Relaxed surfaces of Nb4Cr2Si5 (Ibam)

Miller indices refer to the conventional cell with roughly a = 7.8 Å, b = 16.1 Å, c = 4.9 Å. A slab's termination, or an adsorbate's site, needn't be the most stable one. Unless it was free, the lattice is the bulk crystal's, which may come from another functional.

A (110) slab (8 Cr, 16 Nb and 20 Si atoms), relaxed in PBEsol:
44
Lattice="4.9004 0 0 2.4502 8.9658 0 0 0 28.6577" pbc="T T F"
Si 2.45 0.032 7.429
Si 4.9 2.68 8.128
Si 2.45 6.45 8.284
Nb 4.9 0.078 8.368
Cr 3.7 4.561 8.995
Cr 6.101 4.561 8.995
Nb 2.45 2.012 9.092
Nb 4.9 7.098 9.197
Si 3.671 8.964 10.645
Si 6.13 8.964 10.645
Nb 4.9 2.49 10.747
Si 2.45 3.927 10.943
Si 4.9 5.207 11.02
Nb 2.45 6.518 11.002
Nb 2.45 1.737 12.154
Nb 4.9 7.326 12.555
Nb 2.45 8.929 12.945
Cr 3.698 4.511 13.054
Cr 6.103 4.511 13.054
Si 4.9 2.444 13.339
Si 2.45 6.502 13.788
Si 2.45 0.395 14.239
Si 2.45 2.999 14.419
Si 4.9 5.858 14.87
Si 4.9 0.951 15.319
Cr 3.653 7.849 15.604
Cr 6.148 7.849 15.604
Nb 4.9 3.431 15.712
Nb 2.45 5.034 16.103
Nb 2.45 1.657 16.504
Si 2.45 7.153 17.638
Nb 4.9 5.842 17.655
Si 4.9 8.433 17.714
Nb 4.9 0.904 17.911
Si 1.221 3.396 18.013
Si 3.68 3.396 18.013
Nb 2.45 5.262 19.46
Nb 2.45 1.382 19.566
Cr 3.651 7.799 19.663
Cr 6.15 7.799 19.663
Nb 4.9 3.316 20.29
Si 4.9 5.91 20.374
Si 4.9 0.714 20.53
Si 2.45 3.362 21.229

A (100) slab (12 Cr, 24 Nb and 30 Si atoms), relaxed in PBEsol:
66
Lattice="4.9004 0 0 0 16.1455 0 0 0 26.3895" pbc="T T F"
Nb 2.45 5.223 7.656
Nb 0 10.922 7.656
Si 0 3.617 7.92
Si 2.45 12.529 7.92
Si 0 6.481 8.276
Si 2.45 9.665 8.276
Nb 2.45 2.515 8.67
Nb 0 13.63 8.67
Si 1.225 0 8.964
Si 3.675 0 8.964
Cr 1.219 4.894 9.682
Cr 3.682 4.894 9.682
Si 2.45 7.001 9.659
Si 0 9.144 9.659
Cr 1.231 11.252 9.682
Cr 3.669 11.252 9.682
Nb 0 2.248 10.231
Nb 2.45 13.897 10.231
Nb 0 7.076 11.05
Nb 2.45 9.069 11.05
Si 2.45 3.445 11.111
Si 0 12.701 11.111
Nb 2.45 0.892 11.175
Nb 0 15.253 11.175
Si 0 4.587 11.768
Si 2.45 11.558 11.768
Nb 2.45 5.842 12.229
Nb 0 10.303 12.229
Si 0 1.104 12.611
Si 2.45 15.041 12.611
Cr 1.225 3.047 13.195
Cr 3.675 3.047 13.195
Si 1.225 8.073 13.195
Si 3.675 8.073 13.195
Cr 1.225 13.098 13.195
Cr 3.675 13.098 13.195
Si 2.45 1.104 13.778
Si 0 15.041 13.778
Nb 0 5.842 14.161
Nb 2.45 10.303 14.161
Si 2.45 4.587 14.621
Si 0 11.558 14.621
Nb 0 0.892 15.215
Nb 2.45 15.253 15.215
Si 0 3.445 15.278
Nb 2.45 7.076 15.34
Nb 0 9.069 15.34
Si 2.45 12.701 15.278
Nb 2.45 2.248 16.158
Nb 0 13.897 16.158
Cr 1.231 4.894 16.707
Cr 3.669 4.894 16.707
Si 0 7.001 16.73
Si 2.45 9.144 16.73
Cr 1.219 11.252 16.707
Cr 3.682 11.252 16.707
Si 1.225 0 17.425
Si 3.675 0 17.425
Nb 0 2.515 17.72
Nb 2.45 13.63 17.72
Si 2.45 6.481 18.113
Si 0 9.665 18.113
Si 2.45 3.617 18.47
Si 0 12.529 18.47
Nb 0 5.223 18.733
Nb 2.45 10.922 18.733

A (010) slab (16 Cr, 32 Nb and 40 Si atoms), relaxed in PBEsol:
88
Lattice="4.9004 0 0 0 15.6029 0 0 0 30.9255" pbc="T T F"
Si 1.225 0 7.568
Si 3.675 0 7.568
Nb 0 2.113 8.38
Si 2.45 3.346 8.424
Si 0 4.712 8.447
Si 2.45 10.89 8.447
Si 0 12.257 8.424
Nb 2.45 13.49 8.38
Nb 2.45 5.937 8.48
Nb 0 9.665 8.48
Nb 2.45 1.03 9.706
Nb 0 14.573 9.706
Nb 0 6.95 9.802
Nb 2.45 8.652 9.802
Cr 1.208 3.925 10.513
Cr 3.692 3.925 10.513
Cr 1.242 11.678 10.513
Cr 3.658 11.678 10.513
Si 0 1.607 10.844
Si 2.45 13.996 10.844
Si 2.45 6.171 10.927
Si 0 9.432 10.927
Si 2.45 2.319 11.949
Si 0 13.284 11.949
Si 0 5.504 11.968
Si 2.45 10.099 11.968
Cr 1.225 0 12.299
Cr 3.675 0 12.299
Cr 1.225 7.801 12.358
Cr 3.675 7.801 12.358
Nb 0 3.02 13.132
Nb 2.45 12.583 13.132
Nb 2.45 4.777 13.168
Nb 0 10.826 13.168
Si 0 0.661 14.286
Si 2.45 7.16 14.331
Si 0 8.443 14.331
Si 2.45 14.942 14.286
Nb 2.45 1.885 14.433
Nb 0 5.885 14.445
Nb 2.45 9.718 14.445
Nb 0 13.718 14.433
Si 1.225 3.882 15.463
Si 3.675 3.882 15.463
Si 1.225 11.721 15.463
Si 3.675 11.721 15.463
Nb 0 1.885 16.492
Nb 2.45 5.885 16.48
Nb 0 9.718 16.48
Nb 2.45 13.718 16.492
Si 2.45 0.661 16.639
Si 0 7.16 16.594
Si 2.45 8.443 16.594
Si 0 14.942 16.639
Nb 2.45 3.02 17.794
Nb 0 4.777 17.758
Nb 2.45 10.826 17.758
Nb 0 12.583 17.794
Cr 1.225 0 18.626
Cr 3.675 0 18.626
Cr 1.225 7.801 18.567
Cr 3.675 7.801 18.567
Si 0 2.319 18.977
Si 2.45 5.504 18.958
Si 0 10.099 18.958
Si 2.45 13.284 18.977
Si 0 6.171 19.998
Si 2.45 9.432 19.998
Si 2.45 1.607 20.081
Si 0 13.996 20.081
Cr 1.242 3.925 20.412
Cr 3.658 3.925 20.412
Cr 1.208 11.678 20.412
Cr 3.692 11.678 20.412
Nb 2.45 6.95 21.123
Nb 0 8.652 21.123
Nb 0 1.03 21.219
Nb 2.45 14.573 21.219
Nb 0 5.937 22.445
Nb 2.45 9.665 22.445
Nb 2.45 2.113 22.545
Si 0 3.346 22.501
Si 2.45 4.712 22.479
Si 0 10.89 22.479
Si 2.45 12.257 22.501
Nb 0 13.49 22.545
Si 1.225 0 23.357
Si 3.675 0 23.357

A (001) slab (20 Cr, 40 Nb and 50 Si atoms), relaxed in PBEsol:
110
Lattice="7.8014 0 0 0 16.1455 0 0 0 27.0311" pbc="T T F"
Si 3.901 8.073 7.4
Cr 0.173 4.835 7.859
Cr 7.629 11.311 7.859
Si 3.234 1.192 8.529
Si 7.177 6.973 8.477
Si 0.624 9.172 8.477
Si 4.568 14.953 8.529
Si 6.155 3.515 8.638
Si 2.482 4.496 8.575
Nb 1.94 6.975 8.606
Nb 5.862 9.17 8.606
Si 5.32 11.65 8.575
Si 1.647 12.63 8.638
Nb 5.825 0.994 8.674
Nb 4.881 5.846 8.691
Nb 2.92 10.299 8.691
Nb 1.977 15.151 8.674
Nb 0.898 2.39 8.804
Nb 6.903 13.755 8.804
Si 0 0 9.737
Cr 3.99 3.064 9.73
Cr 3.812 13.081 9.73
Si 3.901 8.073 9.823
Cr 0.006 4.952 9.855
Cr 7.796 11.193 9.855
Si 4.541 1.119 11.027
Nb 3.02 5.786 11.038
Nb 5.91 7.045 11.047
Nb 1.892 9.1 11.047
Nb 4.781 10.359 11.038
Si 3.261 15.026 11.027
Nb 1.986 1.039 11.052
Nb 6.928 2.291 11.057
Si 1.638 3.551 11.104
Si 5.515 4.545 11.055
Si 0.65 6.927 11.063
Si 7.152 9.219 11.063
Si 2.287 11.601 11.055
Si 6.164 12.595 11.104
Nb 0.873 13.855 11.057
Nb 5.815 15.106 11.052
Cr 3.913 3.113 12.231
Cr 3.889 13.032 12.231
Si 0 0 12.268
Si 3.901 8.073 12.272
Cr 0.012 4.96 12.395
Cr 7.789 11.186 12.395
Nb 5.807 0.998 13.516
Si 3.262 1.167 13.516
Nb 0.86 2.302 13.516
Si 6.156 3.501 13.516
Si 2.338 4.532 13.516
Nb 4.787 5.785 13.516
Nb 1.928 7.029 13.516
Si 7.162 6.979 13.516
Nb 5.874 9.117 13.516
Si 0.64 9.166 13.516
Nb 3.014 10.361 13.516
Si 5.463 11.613 13.516
Si 1.645 12.644 13.516
Nb 6.941 13.844 13.516
Si 4.54 14.979 13.516
Nb 1.995 15.148 13.516
Cr 0.012 4.96 14.636
Cr 7.789 11.186 14.636
Si 0 0 14.763
Cr 3.913 3.113 14.8
Si 3.901 8.073 14.759
Cr 3.889 13.032 14.8
Si 1.638 3.551 15.927
Si 6.164 12.595 15.927
Nb 1.986 1.039 15.979
Si 4.541 1.119 16.004
Nb 6.928 2.291 15.974
Si 5.515 4.545 15.976
Nb 3.02 5.786 15.994
Si 0.65 6.927 15.968
Nb 5.91 7.045 15.985
Nb 1.892 9.1 15.985
Si 7.152 9.219 15.968
Nb 4.781 10.359 15.994
Si 2.287 11.601 15.976
Nb 0.873 13.855 15.974
Si 3.261 15.026 16.004
Nb 5.815 15.106 15.979
Cr 0.006 4.952 17.176
Si 3.901 8.073 17.208
Cr 7.796 11.193 17.176
Si 0 0 17.294
Cr 3.99 3.064 17.301
Cr 3.812 13.081 17.301
Nb 0.898 2.39 18.227
Nb 6.903 13.755 18.227
Nb 4.881 5.846 18.34
Nb 2.92 10.299 18.34
Nb 5.825 0.994 18.357
Si 6.155 3.515 18.393
Nb 1.94 6.975 18.425
Nb 5.862 9.17 18.425
Si 1.647 12.63 18.393
Nb 1.977 15.151 18.357
Si 3.234 1.192 18.502
Si 2.482 4.496 18.456
Si 5.32 11.65 18.456
Si 4.568 14.953 18.502
Si 7.177 6.973 18.554
Si 0.624 9.172 18.554
Cr 0.173 4.835 19.172
Cr 7.629 11.311 19.172
Si 3.901 8.073 19.631
